Relaxed point defects in GeSbSe (C2/m)

Each is one defect in a periodic cell, named by the atoms that it adds and removes. Nearby atoms may have rearranged, and its site needn't be the most stable one. Unless it was free, the lattice is the bulk crystal's, which may come from another functional.

One interstitial Sb atom (Ge16Sb17Se16, charge -1), relaxed in r2SCAN+rVV10:
49
Lattice="0.1642 8.2801 -7.0555 0.1642 -8.2801 -7.0555 -11.6335 0 -0.0674" pbc="T T T"
Sb -4.23 -0.366 -13.672
Ge -4.777 1.763 -12.196
Ge -10.66 -0.04 -12.117
Ge -4.951 -2.297 -11.979
Se -7.113 1.731 -11.564
Se -7.288 -2.358 -11.371
Se -1.341 -0.047 -11.383
Se -9.638 4.111 -9.96
Se -9.784 -4.206 -9.892
Se -9.691 -0.073 -9.922
Se -3.896 1.852 -9.832
Se -4.057 -1.936 -9.731
Sb -4 4.8 -9.598
Ge -6.261 2.033 -9.272
Ge -0.371 -0.099 -9.183
Ge -0.318 4.064 -9.21
Ge -0.45 -4.231 -9.11
Ge -6.403 -1.975 -9.124
Sb -6.519 4.501 -8.217
Sb -1.114 1.999 -7.688
Sb -1.188 -6.313 -7.587
Sb -1.151 -2.127 -7.608
Sb -1.122 6.086 -7.644
Sb -6.964 0.125 -7.54
Sb -7.107 -3.952 -7.435
Sb -7.08 -8.006 -7.287
Sb -4.322 -4.477 -6.829
Sb -4.254 -0.28 -6.779
Sb -10.118 -6.261 -6.626
Sb -10.121 -2.036 -6.603
Sb -10.096 6.147 -6.569
Sb -10.148 2.095 -6.533
Sb -4.362 3.871 -6.419
Ge -10.771 -4.154 -5.098
Ge -4.842 -2.295 -4.999
Ge -10.866 0.011 -5.032
Ge -10.959 4.142 -5.012
Se -7.272 -2.424 -4.852
Ge -4.73 1.698 -4.848
Se -1.459 -4.139 -4.355
Se -1.548 0.016 -4.324
Se -7.175 1.456 -4.299
Se -1.63 4.169 -4.227
Ge -6.948 -0.782 -2.916
Se -4.443 -0.77 -2.896
Se -9.953 0.045 -2.809
Se -4.215 2.53 -2.316
Ge -0.638 -0.085 -2.099
Ge -6.599 2.252 -1.984

One interstitial Sb atom (Ge16Sb17Se16, charge -3), loosely relaxed in r2SCAN+rVV10:
49
Lattice="0.1642 8.2801 -7.0555 0.1642 -8.2801 -7.0555 -11.6335 0 -0.0674" pbc="T T T"
Sb -4.213 -0.353 -13.675
Ge -10.713 -0.014 -12.165
Ge -4.749 1.778 -12.192
Ge -4.933 -2.281 -11.954
Se -7.107 1.749 -11.599
Se -1.393 -0.009 -11.49
Se -7.285 -2.335 -11.365
Se -9.808 -0.097 -9.924
Se -3.892 1.844 -9.823
Se -9.62 4.038 -9.76
Se -9.767 -4.25 -9.726
Se -4.065 -1.932 -9.678
Sb -3.975 4.856 -9.633
Ge -6.259 2.051 -9.282
Ge -0.512 -0.105 -9.205
Ge -0.455 -4.25 -9.065
Ge -6.423 -1.978 -9.107
Ge -0.303 4.058 -9.134
Sb -6.488 4.543 -8.23
Sb -1.112 2.016 -7.609
Sb -1.111 6.064 -7.57
Sb -1.213 -6.318 -7.53
Sb -1.141 -2.169 -7.534
Sb -6.985 0.146 -7.529
Sb -7.105 -3.976 -7.434
Sb -7.092 -8.005 -7.273
Sb -4.272 -4.489 -6.845
Sb -4.246 -0.297 -6.766
Sb -10.161 -6.221 -6.669
Sb -10.109 -2.023 -6.658
Sb -10.123 2.121 -6.603
Sb -10.109 6.182 -6.61
Sb -4.33 3.901 -6.433
Ge -4.814 -2.374 -5.058
Ge -10.856 0.024 -5.105
Ge -10.642 -4.126 -5.008
Ge -10.825 4.157 -4.956
Ge -4.806 1.731 -4.887
Se -7.243 -2.445 -4.826
Se -1.549 -0.024 -4.526
Se -1.376 -4.14 -4.321
Se -7.227 1.451 -4.307
Se -1.538 4.169 -4.243
Ge -6.915 -0.803 -2.91
Se -4.411 -0.735 -2.854
Se -10.047 -0.06 -2.836
Se -4.236 2.552 -2.47
Ge -0.788 -0.103 -2.175
Ge -6.6 2.241 -1.995

One interstitial Se atom (Ge16Sb16Se17, charge +2), relaxed in r2SCAN+rVV10:
49
Lattice="0.1642 8.2801 -7.0555 0.1642 -8.2801 -7.0555 -11.6335 0 -0.0674" pbc="T T T"
Sb -4.322 -0.175 -13.598
Ge -10.76 -0.075 -12.091
Ge -5.189 1.771 -12.068
Ge -5.062 -2.171 -12.003
Se -1.467 -0.056 -11.411
Se -7.437 1.957 -11.355
Se -7.363 -2.202 -11.321
Se -4.082 2.175 -9.997
Se -9.786 -4.28 -9.904
Se -9.845 -0.012 -9.865
Se -9.636 4.109 -9.921
Se -4.066 -2.089 -9.813
Ge -0.519 0.287 -9.261
Ge -0.459 -4.15 -9.182
Ge -6.363 2.033 -9.189
Ge -6.372 -2.139 -9.138
Ge -0.234 4.307 -8.942
Sb -7.368 -4.278 -7.785
Sb -0.977 -1.921 -7.76
Sb -7.031 4.149 -7.717
Sb -1.295 -6.149 -7.643
Sb -7.018 -0.043 -7.603
Sb -1.207 2.233 -7.567
Sb -1.149 6.31 -7.515
Se -4.964 -4.93 -6.886
Sb -4.317 0.15 -6.656
Sb -10.244 -6.293 -6.638
Sb -10.198 1.998 -6.567
Sb -10.087 -2.115 -6.484
Sb -4.429 4.133 -6.531
Sb -10.107 6.172 -6.528
Sb -2.828 -3.467 -6.037
Ge -5.172 2.086 -5.063
Ge -10.919 4.093 -5.063
Ge -10.817 -4.246 -5.046
Ge -10.896 -0.056 -4.997
Ge -4.64 -1.785 -4.871
Se -6.944 -2.399 -4.575
Se -7.499 1.887 -4.516
Se -1.582 -0.209 -4.306
Se -1.6 4.091 -4.307
Se -1.436 -4.505 -4.05
Se -4.291 2.164 -2.86
Se -9.962 -0.043 -2.805
Se -4.007 -1.875 -2.581
Ge -6.62 1.988 -2.282
Ge -6.384 -2.151 -2.244
Ge -0.646 0.045 -2.093
Sb -7.249 -0.105 -0.74

One interstitial Se atom (Ge16Sb16Se17, charge -2), relaxed in r2SCAN+rVV10:
49
Lattice="0.1642 8.2801 -7.0555 0.1642 -8.2801 -7.0555 -11.6335 0 -0.0674" pbc="T T T"
Sb -4.209 0.182 -13.648
Ge -4.878 -2.033 -12.228
Ge -10.75 0.003 -12.108
Ge -4.963 1.911 -11.727
Se -7.223 -2.072 -11.643
Se -1.43 -0.027 -11.418
Se -7.267 2.021 -11.192
Se -4.034 -1.982 -9.955
Se -9.835 0.028 -9.88
Se -9.651 -4.076 -9.806
Se -4.039 1.766 -9.527
Se -9.567 4.23 -9.529
Ge -6.422 -2.033 -9.366
Ge -0.53 0.038 -9.143
Ge -0.313 -4.081 -9.045
Ge -0.272 4.191 -9.018
Ge -6.384 2 -8.942
Sb -6.869 -4.132 -7.79
Sb -4.004 -3.989 -7.758
Sb -7.131 -0.158 -7.557
Sb -1.162 6.259 -7.594
Sb -1.109 -6.093 -7.467
Sb -1.068 -2.041 -7.495
Sb -1.125 2.137 -7.544
Sb -6.995 4.115 -7.419
Sb -10.065 -6.259 -6.597
Sb -4.404 -0.363 -6.634
Sb -4.265 4.103 -6.621
Sb -10.187 6.21 -6.56
Sb -10.039 -2.119 -6.535
Sb -10.152 1.989 -6.538
Se -4.164 -4.155 -5.119
Ge -4.937 1.899 -5.122
Ge -10.898 -0.084 -5.029
Ge -10.793 4.107 -4.978
Ge -10.446 -4.206 -4.857
Ge -5.208 -1.963 -4.672
Se -7.311 1.95 -4.54
Se -1.592 -0.094 -4.41
Se -1.148 -4.257 -4.214
Se -1.476 4.079 -4.192
Se -7.492 -2.158 -4.12
Se -10.03 0.154 -2.797
Se -4.108 2.149 -2.829
Se -4.255 -1.702 -2.499
Ge -6.479 2.062 -2.287
Ge -0.748 0.106 -2.103
Ge -6.588 -2.026 -1.87
Sb -7.256 0.176 -0.516

One interstitial Se atom (Ge16Sb16Se17, charge -4), loosely relaxed in r2SCAN+rVV10:
49
Lattice="0.1642 8.2801 -7.0555 0.1642 -8.2801 -7.0555 -11.6335 0 -0.0674" pbc="T T T"
Sb -4.226 -0.081 -13.639
Ge -4.894 -2.154 -12.064
Ge -10.65 -0.007 -12.017
Ge -4.908 1.959 -11.982
Se -7.22 -2.179 -11.528
Se -1.366 0.144 -11.39
Se -7.231 1.941 -11.328
Se -9.781 -4.282 -9.862
Se -9.808 4.183 -9.947
Se -4.062 -2.11 -9.798
Se -9.761 -0.046 -9.763
Ge -0.342 -3.022 -9.695
Se -3.982 2.013 -9.696
Ge -6.435 -2.104 -9.215
Ge -0.472 0.145 -9.133
Ge -6.296 2.024 -9.089
Ge -0.458 4.194 -9.106
Se -1.389 -4.062 -7.691
Sb -7.131 -4.207 -7.636
Sb -6.981 4.093 -7.55
Sb -1.126 6.292 -7.56
Sb -7.054 -0.006 -7.524
Sb -1.104 2.136 -7.485
Sb -1.203 -6.732 -7.308
Sb -1.268 -1.308 -7.073
Sb -10.16 -6.274 -6.558
Sb -4.499 -4.295 -6.604
Sb -10.174 -1.968 -6.623
Sb -4.385 -0.051 -6.622
Sb -10.014 2.049 -6.643
Sb -4.321 4.042 -6.559
Sb -10.145 6.188 -6.506
Ge -10.958 -4.1 -5.121
Ge -5.098 -2.153 -5.059
Ge -10.671 0.048 -4.984
Ge -10.764 4.018 -5.035
Ge -4.944 1.987 -4.911
Se -1.473 3.871 -4.512
Se -7.409 -2.115 -4.436
Se -1.598 -4.082 -4.258
Se -1.397 -0.022 -4.33
Se -7.295 1.977 -4.346
Se -4.209 -2.071 -2.812
Se -9.776 0.002 -2.722
Se -4.11 2.07 -2.589
Ge -6.555 -2.089 -2.146
Ge -0.472 -0.058 -2.102
Ge -6.439 2.03 -2.073
Sb -7.204 0.022 -0.49

One interstitial Se atom (Ge16Sb16Se17, charge -3, atomic moments summing to 0.5 μB), relaxed in r2SCAN+rVV10:
49
Lattice="0.1642 8.2801 -7.0555 0.1642 -8.2801 -7.0555 -11.6335 0 -0.0674" pbc="T T T"
Sb -4.194 0.169 -13.67
Ge -4.882 -2.029 -12.259
Ge -10.747 -0.002 -12.101
Ge -4.937 1.901 -11.764
Se -7.226 -2.022 -11.645
Se -1.43 -0.035 -11.432
Se -7.25 2.013 -11.219
Se -4.016 -2.025 -9.988
Se -9.854 0.041 -9.861
Se -9.661 -4.082 -9.784
Se -4.039 1.794 -9.531
Se -9.566 4.228 -9.521
Ge -6.389 -2.047 -9.378
Ge -0.56 0.029 -9.133
Ge -0.327 -4.093 -9.049
Ge -6.383 1.993 -8.958
Ge -0.273 4.187 -9.014
Sb -6.876 -4.136 -7.804
Sb -4.028 -3.987 -7.718
Sb -7.082 -0.181 -7.562
Sb -1.16 6.237 -7.558
Sb -1.077 -2.07 -7.47
Sb -1.131 2.149 -7.518
Sb -1.123 -6.081 -7.443
Sb -7.009 4.099 -7.424
Sb -10.078 -6.272 -6.614
Sb -4.379 -0.288 -6.623
Sb -4.286 4.101 -6.634
Sb -10.175 6.208 -6.568
Sb -10.049 -2.12 -6.539
Sb -10.151 1.967 -6.545
Se -4.2 -4.126 -5.101
Ge -4.959 1.931 -5.148
Ge -10.904 -0.09 -5.016
Ge -10.774 4.098 -4.979
Ge -10.457 -4.215 -4.856
Ge -5.158 -1.908 -4.666
Se -7.324 1.976 -4.552
Se -1.597 -0.085 -4.405
Se -1.162 -4.251 -4.218
Se -1.464 4.083 -4.21
Se -7.459 -2.079 -4.132
Se -4.117 2.127 -2.861
Se -10.048 0.131 -2.775
Se -4.244 -1.782 -2.45
Ge -6.48 2.055 -2.294
Ge -0.771 0.098 -2.083
Ge -6.588 -2.03 -1.864
Sb -7.226 0.188 -0.5

Ge in place of one Sb atom (Ge17Sb15Se16, charge -3), relaxed in r2SCAN+rVV10:
48
Lattice="0.1642 8.2801 -7.0555 0.1642 -8.2801 -7.0555 -11.6335 0 -0.0674" pbc="T T T"
Sb -4.165 -0.073 -13.541
Ge -10.626 -0.108 -12.053
Ge -4.92 -2.166 -12.024
Ge -4.934 2.009 -12.015
Se -7.223 -2.129 -11.352
Se -1.331 -0.086 -11.379
Se -7.235 2.033 -11.345
Se -9.813 -4.077 -9.86
Se -9.81 4.208 -9.86
Se -3.945 -2.082 -9.836
Se -9.747 0.051 -9.774
Se -3.949 2.111 -9.831
Ge -0.52 -4.022 -9.177
Ge -0.514 4.246 -9.173
Ge -6.271 -1.901 -9.119
Ge -0.442 0.105 -9.131
Ge -6.275 1.953 -9.105
Sb -6.99 -4.079 -7.664
Sb -6.988 4.136 -7.659
Sb -1.158 -6.102 -7.573
Ge -6.989 0.027 -7.646
Sb -1.15 2.178 -7.558
Sb -1.164 6.345 -7.557
Sb -1.16 -1.933 -7.538
Sb -10.148 -6.323 -6.614
Sb -10.134 -2.192 -6.647
Sb -4.438 -0.08 -6.615
Sb -10.123 1.955 -6.63
Sb -10.15 6.091 -6.635
Sb -4.36 -4.226 -6.529
Sb -4.351 4.055 -6.54
Ge -10.86 -4.238 -5.059
Ge -10.858 4.029 -5.059
Ge -5.1 -2.119 -5.031
Ge -10.761 -0.109 -5.006
Ge -5.09 1.964 -5.033
Se -1.551 -4.22 -4.398
Se -1.551 4.061 -4.409
Se -7.402 -2.098 -4.313
Se -1.474 -0.079 -4.35
Se -7.393 2.022 -4.322
Se -4.102 -2.045 -2.835
Se -4.094 2.073 -2.836
Se -9.908 0.058 -2.712
Ge -6.405 -2.06 -2.122
Ge -0.607 0.106 -2.091
Ge -6.399 2.122 -2.129
Sb -7.124 0.038 -0.586

Ge in place of one Se atom (Ge17Sb16Se15, charge -2), loosely relaxed in r2SCAN+rVV10:
48
Lattice="0.1642 8.2801 -7.0555 0.1642 -8.2801 -7.0555 -11.6335 0 -0.0674" pbc="T T T"
Sb -4.124 -0.115 -13.628
Ge -10.584 -0.16 -12.07
Ge -4.873 1.949 -12.061
Ge -4.741 -2.19 -12.021
Se -7.203 2.008 -11.46
Se -7.101 -2.077 -11.404
Se -1.269 -0.064 -11.314
Se -9.862 -3.425 -9.938
Ge -9.457 -0.756 -9.857
Se -9.759 4.024 -9.868
Se -3.97 2.114 -9.815
Se -3.878 -2.027 -9.729
Ge -6.303 2.177 -9.194
Ge -0.466 4.107 -9.191
Ge -0.549 -3.953 -9.103
Ge -6.199 -1.979 -9.146
Ge -0.239 -0.067 -9.107
Sb -1.232 6.219 -7.693
Sb -1.113 -6.127 -7.586
Sb -7 -4.005 -7.574
Sb -7.007 0.091 -7.634
Sb -1.141 2.036 -7.634
Sb -6.949 4.249 -7.559
Sb -1.301 -1.958 -7.505
Sb -10.197 6.146 -6.743
Sb -10.076 -6.336 -6.579
Sb -4.35 -4.267 -6.592
Sb -4.305 3.973 -6.572
Sb -10.223 -2.135 -6.524
Sb -4.365 -0.098 -6.539
Sb -10.144 2.059 -6.513
Ge -10.97 4.2 -5.096
Ge -10.852 -4.278 -5.039
Ge -5.009 -2.187 -4.973
Ge -10.914 -0.016 -5.012
Ge -5.08 1.964 -4.97
Se -7.406 2.006 -4.399
Se -1.554 -4.284 -4.35
Se -7.339 -2.166 -4.335
Se -1.607 0.072 -4.3
Se -1.622 4.157 -4.278
Se -9.955 0.096 -2.8
Se -4.104 -2.015 -2.705
Se -4.194 2.136 -2.721
Ge -6.422 -1.982 -2.096
Ge -0.652 0.067 -2.094
Ge -6.537 2.151 -2.111
Sb -7.124 0.067 -0.494

Ge in place of one Se atom (Ge17Sb16Se15, charge -4), loosely relaxed in r2SCAN+rVV10:
48
Lattice="0.1642 8.2801 -7.0555 0.1642 -8.2801 -7.0555 -11.6335 0 -0.0674" pbc="T T T"
Sb -4.101 -0.032 -13.659
Ge -4.833 -2.098 -12.13
Ge -10.509 -0.143 -12.033
Ge -4.76 2.036 -11.986
Se -7.17 -2.059 -11.542
Se -7.123 2.037 -11.364
Se -1.226 -0.072 -11.348
Se -10.019 -3.468 -9.935
Se -3.933 -2.098 -9.882
Se -9.809 4.252 -9.903
Ge -9.51 -0.834 -9.753
Se -3.928 2.029 -9.668
Ge -0.831 -3.903 -9.203
Ge -6.274 -2.043 -9.246
Ge -0.514 4.192 -9.184
Ge -0.237 -0.063 -9.111
Ge -6.253 2.097 -9.113
Sb -1.245 6.338 -7.665
Sb -6.992 -4.082 -7.619
Sb -7 -0.002 -7.612
Sb -1.039 2.032 -7.62
Sb -6.994 4.172 -7.575
Sb -1.082 -6.126 -7.544
Sb -1.343 -1.815 -7.444
Sb -10.208 6.19 -6.767
Sb -10.276 -2.089 -6.664
Sb -10.064 -6.349 -6.615
Sb -4.355 -4.129 -6.583
Sb -4.32 -0.036 -6.588
Sb -4.324 4.112 -6.614
Sb -10.076 2.024 -6.519
Ge -10.949 4.185 -5.157
Ge -10.857 -4.236 -5.097
Ge -5.1 -2.078 -5.053
Ge -10.79 -0.051 -4.958
Ge -4.949 2.048 -4.949
Se -1.617 4.048 -4.556
Se -7.42 -2.072 -4.484
Se -1.558 -4.29 -4.367
Se -1.514 0.034 -4.306
Se -7.292 2.032 -4.292
Se -4.203 -2.091 -2.8
Se -4.084 2.057 -2.65
Se -9.907 0.108 -2.645
Ge -6.55 -2.041 -2.17
Ge -0.61 0.14 -2.064
Ge -6.403 2.084 -2.045
Sb -7.111 0.022 -0.471

Ge in place of one Se atom (Ge17Sb16Se15, charge -3, atomic moments summing to 0.5 μB), loosely relaxed in r2SCAN+rVV10:
48
Lattice="0.1642 8.2801 -7.0555 0.1642 -8.2801 -7.0555 -11.6335 0 -0.0674" pbc="T T T"
Sb -4.114 -0.099 -13.644
Ge -4.746 -2.175 -12.039
Ge -10.546 -0.138 -12.049
Ge -4.851 1.961 -12.04
Se -7.191 1.998 -11.457
Se -7.106 -2.086 -11.434
Se -1.242 -0.046 -11.324
Se -9.904 -3.451 -9.946
Se -9.788 4.053 -9.886
Ge -9.466 -0.791 -9.807
Se -3.976 2.116 -9.773
Se -3.887 -2.021 -9.744
Ge -6.212 -1.991 -9.163
Ge -6.317 2.155 -9.177
Ge -0.495 4.107 -9.186
Ge -0.627 -3.959 -9.127
Ge -0.228 -0.084 -9.099
Sb -1.235 6.242 -7.673
Sb -1.101 -6.168 -7.574
Sb -7.008 -4.009 -7.568
Sb -7.008 0.056 -7.609
Sb -1.111 1.999 -7.621
Sb -6.97 4.242 -7.553
Sb -1.307 -1.926 -7.486
Sb -10.198 6.193 -6.758
Sb -10.075 -6.338 -6.602
Sb -4.353 -4.248 -6.595
Sb -10.237 -2.088 -6.565
Sb -4.345 -0.084 -6.561
Sb -4.315 3.993 -6.591
Sb -10.132 2.06 -6.509
Ge -10.86 -4.252 -5.072
Ge -10.965 4.22 -5.128
Ge -5.007 -2.164 -4.985
Ge -10.882 -0.008 -4.989
Ge -5.054 1.975 -4.961
Se -1.56 -4.28 -4.359
Se -7.341 -2.156 -4.37
Se -7.385 1.984 -4.377
Se -1.618 4.132 -4.359
Se -1.582 0.071 -4.293
Se -4.12 -2.012 -2.704
Se -9.939 0.038 -2.738
Se -4.187 2.139 -2.696
Ge -6.446 -1.995 -2.109
Ge -0.633 0.058 -2.073
Ge -6.529 2.136 -2.087
Sb -7.126 0.043 -0.467

Sb in place of one Ge atom (Ge15Sb17Se16, charge -1), loosely relaxed in r2SCAN+rVV10:
48
Lattice="0.1642 8.2801 -7.0555 0.1642 -8.2801 -7.0555 -11.6335 0 -0.0674" pbc="T T T"
Sb -4.16 0.047 -13.527
Ge -4.895 -2.047 -12.041
Sb -10.194 -0.235 -11.952
Ge -4.976 2.101 -12.019
Se -7.213 -2.067 -11.371
Se -1.132 -0.107 -11.382
Se -7.275 2.086 -11.293
Se -9.804 -3.809 -9.976
Se -3.922 -2.062 -9.855
Se -9.895 4.223 -9.87
Se -3.955 2.089 -9.848
Se -9.748 0.294 -9.265
Ge -0.468 -4.036 -9.212
Ge -6.234 -2.052 -9.17
Ge -0.614 4.196 -9.229
Ge -0.475 0.086 -9.07
Ge -6.253 2.077 -9.118
Sb -1.105 -6.138 -7.668
Sb -7.025 -4.135 -7.69
Sb -1.204 -2.021 -7.583
Sb -6.943 -0.002 -7.589
Sb -1.235 2.157 -7.568
Sb -6.996 4.166 -7.618
Sb -1.203 6.288 -7.637
Sb -10.155 5.903 -6.961
Sb -10.097 -6.243 -6.69
Sb -10.196 -2.242 -6.589
Sb -10.181 1.956 -6.643
Sb -4.39 -4.14 -6.522
Sb -4.273 0.007 -6.515
Sb -4.327 4.172 -6.531
Ge -10.93 -4.296 -5.058
Ge -10.854 -0.113 -5.077
Ge -10.887 4.063 -5.126
Ge -5.083 -2.048 -4.999
Ge -5.036 2.083 -5.004
Se -1.631 -4.305 -4.446
Se -1.569 4.082 -4.376
Se -7.392 -2.056 -4.306
Se -1.542 -0.116 -4.336
Se -7.351 2.059 -4.341
Se -9.908 0.05 -2.852
Se -4.097 -2.104 -2.812
Se -4.071 2.072 -2.806
Ge -6.402 -2.073 -2.121
Ge -0.589 0.049 -2.132
Ge -6.387 2.082 -2.144
Sb -7.113 0.019 -0.598

Sb in place of one Ge atom (Ge15Sb17Se16, charge -3), loosely relaxed in r2SCAN+rVV10:
48
Lattice="0.1642 8.2801 -7.0555 0.1642 -8.2801 -7.0555 -11.6335 0 -0.0674" pbc="T T T"
Sb -4.146 -0.071 -13.612
Ge -4.823 -2.148 -12.041
Sb -10.075 -0.163 -11.964
Ge -4.878 2.001 -12.003
Se -7.166 -2.145 -11.471
Se -1.033 -0.102 -11.406
Se -7.206 2.005 -11.369
Se -9.828 -3.799 -9.989
Se -9.871 4.166 -9.912
Se -3.96 -1.952 -9.765
Se -3.993 2.192 -9.737
Ge -0.488 -4.071 -9.209
Ge -6.3 -1.956 -9.176
Se -9.728 0.224 -9.193
Ge -0.584 4.136 -9.24
Ge -0.453 0.041 -9.073
Ge -6.323 2.157 -9.094
Sb -1.101 -6.19 -7.661
Sb -1.245 6.226 -7.676
Sb -7.015 -4.023 -7.593
Sb -1.24 -2.054 -7.589
Sb -1.242 2.113 -7.576
Sb -6.947 0.064 -7.478
Sb -7.018 4.27 -7.516
Sb -10.179 5.988 -6.935
Sb -10.067 -6.181 -6.752
Sb -10.167 2.015 -6.657
Sb -4.38 -4.231 -6.589
Sb -10.197 -2.189 -6.621
Sb -4.282 -0.091 -6.574
Sb -4.342 4.065 -6.609
Ge -10.921 -4.258 -5.098
Ge -10.875 -0.064 -5.109
Ge -10.921 4.111 -5.139
Ge -5.04 -2.147 -4.998
Ge -4.964 1.997 -4.969
Se -1.621 -4.29 -4.44
Se -7.375 -2.13 -4.414
Se -7.312 1.974 -4.411
Se -1.6 4.088 -4.363
Se -1.561 -0.059 -4.337
Se -9.915 -0.009 -2.887
Se -4.165 -1.979 -2.721
Se -4.143 2.182 -2.678
Ge -6.501 -1.996 -2.129
Ge -0.591 -0.001 -2.137
Ge -6.484 2.164 -2.122
Sb -7.116 0.084 -0.504

Sb in place of one Ge atom (Ge15Sb17Se16, charge -5), relaxed in r2SCAN+rVV10:
48
Lattice="0.1642 8.2801 -7.0555 0.1642 -8.2801 -7.0555 -11.6335 0 -0.0674" pbc="T T T"
Sb -4.185 -0.05 -13.603
Ge -4.88 -2.125 -12.027
Sb -10.079 0.009 -12.038
Ge -4.844 2.039 -12.009
Se -1.005 0.022 -11.536
Se -7.214 -2.128 -11.432
Se -7.181 2.097 -11.397
Se -9.805 -4.003 -9.842
Se -4.011 -2.015 -9.751
Se -9.813 3.973 -9.834
Se -3.974 2.079 -9.714
Ge -0.494 -4.113 -9.164
Ge -0.503 4.068 -9.171
Ge -6.358 -2.029 -9.124
Se -9.804 -0.001 -9.135
Ge -0.56 -0.017 -9.114
Ge -6.31 2.093 -9.104
Sb -1.174 6.156 -7.661
Sb -1.142 -6.204 -7.647
Sb -1.237 -2.126 -7.573
Sb -1.247 2.087 -7.563
Sb -6.995 -4.134 -7.535
Sb -7.002 0.05 -7.483
Sb -6.995 4.18 -7.539
Sb -10.128 -6.049 -6.832
Sb -10.152 6.083 -6.838
Sb -10.188 -2.107 -6.71
Sb -10.199 2.161 -6.712
Sb -4.319 -4.2 -6.587
Sb -4.316 -0.054 -6.608
Sb -4.321 4.101 -6.583
Ge -10.876 0.026 -5.205
Ge -10.839 -4.143 -5.078
Ge -10.854 4.187 -5.076
Ge -4.999 -2.112 -5.005
Ge -4.962 2.021 -4.982
Se -1.558 0.034 -4.451
Se -1.55 -4.146 -4.373
Se -7.347 -2.098 -4.445
Se -7.315 2.053 -4.415
Se -1.562 4.196 -4.356
Se -9.97 -0.036 -2.955
Se -4.171 -2.035 -2.708
Se -4.136 2.086 -2.67
Ge -0.663 -0.026 -2.186
Ge -6.521 -2.047 -2.132
Ge -6.478 2.112 -2.115
Sb -7.15 0.05 -0.517

Sb in place of one Ge atom (Ge15Sb17Se16, charge -4, atomic moments summing to 0.5 μB), relaxed in r2SCAN+rVV10:
48
Lattice="0.1642 8.2801 -7.0555 0.1642 -8.2801 -7.0555 -11.6335 0 -0.0674" pbc="T T T"
Sb -4.168 -0.075 -13.6
Ge -4.887 -2.144 -12.037
Sb -10.098 -0.022 -11.992
Ge -4.844 2.012 -11.995
Se -7.218 -2.131 -11.455
Se -1.034 0.014 -11.469
Se -7.181 2.046 -11.372
Se -9.826 -3.934 -9.895
Se -9.826 3.978 -9.9
Se -4.007 -2 -9.774
Se -3.964 2.123 -9.71
Ge -0.511 -4.1 -9.194
Ge -6.355 -1.998 -9.15
Ge -0.517 4.077 -9.201
Se -9.786 0.02 -9.116
Ge -0.528 -0.002 -9.085
Ge -6.292 2.121 -9.097
Sb -1.133 -6.205 -7.663
Sb -1.177 6.18 -7.683
Sb -7.008 -4.092 -7.551
Sb -1.259 -2.11 -7.581
Sb -1.246 2.094 -7.562
Sb -6.97 0.074 -7.476
Sb -7.003 4.209 -7.549
Sb -10.113 -6.096 -6.813
Sb -10.156 6.076 -6.841
Sb -10.197 -2.12 -6.704
Sb -10.183 2.115 -6.694
Sb -4.346 -4.224 -6.587
Sb -4.291 -0.073 -6.593
Sb -4.335 4.084 -6.588
Ge -10.873 0.003 -5.175
Ge -10.882 -4.17 -5.108
Ge -10.884 4.162 -5.1
Ge -5.018 -2.133 -5.011
Ge -4.949 2.007 -4.96
Se -7.358 -2.11 -4.457
Se -1.579 -4.177 -4.393
Se -1.552 0.028 -4.395
Se -7.302 2.01 -4.381
Se -1.584 4.193 -4.377
Se -9.93 -0.028 -2.942
Se -4.172 -2.019 -2.731
Se -4.12 2.122 -2.652
Ge -0.608 -0.014 -2.169
Ge -6.522 -2.02 -2.149
Ge -6.456 2.137 -2.099
Sb -7.135 0.072 -0.508

Sb in place of one Se atom (Ge16Sb17Se15, charge +1), relaxed in r2SCAN+rVV10:
48
Lattice="0.1642 8.2801 -7.0555 0.1642 -8.2801 -7.0555 -11.6335 0 -0.0674" pbc="T T T"
Sb -4.113 -0.005 -13.539
Ge -10.736 -0.068 -12.208
Ge -4.762 -2.119 -12.051
Ge -4.951 2.005 -11.989
Se -7.098 -2.13 -11.399
Se -1.36 0.008 -11.306
Se -7.266 2.009 -11.27
Se -9.809 -3.437 -9.982
Sb -9.479 -0.617 -9.919
Se -9.776 3.858 -9.873
Se -3.834 -2.07 -9.842
Se -3.936 2.05 -9.819
Ge -6.14 -2.078 -9.168
Ge -0.474 4.066 -9.194
Ge -0.5 -3.966 -9.14
Ge -0.381 -0.048 -9.096
Ge -6.226 2.075 -9.096
Sb -1.243 6.203 -7.756
Sb -1.08 -6.143 -7.664
Sb -6.98 -4.135 -7.677
Sb -6.95 -0.024 -7.613
Sb -1.157 2.045 -7.587
Sb -6.938 4.157 -7.584
Sb -1.272 -2.018 -7.52
Sb -10.219 6.21 -6.776
Sb -10.079 -6.238 -6.588
Sb -4.383 -4.207 -6.469
Sb -10.215 -2.085 -6.492
Sb -4.322 -0.062 -6.46
Sb -10.133 2.127 -6.502
Sb -4.273 4.052 -6.503
Ge -10.977 4.278 -5.127
Ge -10.885 -4.228 -5.024
Ge -5.106 -2.126 -4.965
Ge -10.898 0.048 -5.024
Ge -5.054 2.019 -4.95
Se -1.578 -4.266 -4.337
Se -7.403 -2.137 -4.255
Se -1.588 0.131 -4.329
Se -7.365 1.997 -4.285
Se -1.617 4.268 -4.282
Se -4.085 -2.093 -2.795
Se -9.927 0.028 -2.831
Se -4.075 2.073 -2.763
Ge -6.38 -2.08 -2.088
Ge -0.626 0.035 -2.141
Ge -6.386 2.05 -2.096
Sb -7.089 -0.012 -0.552
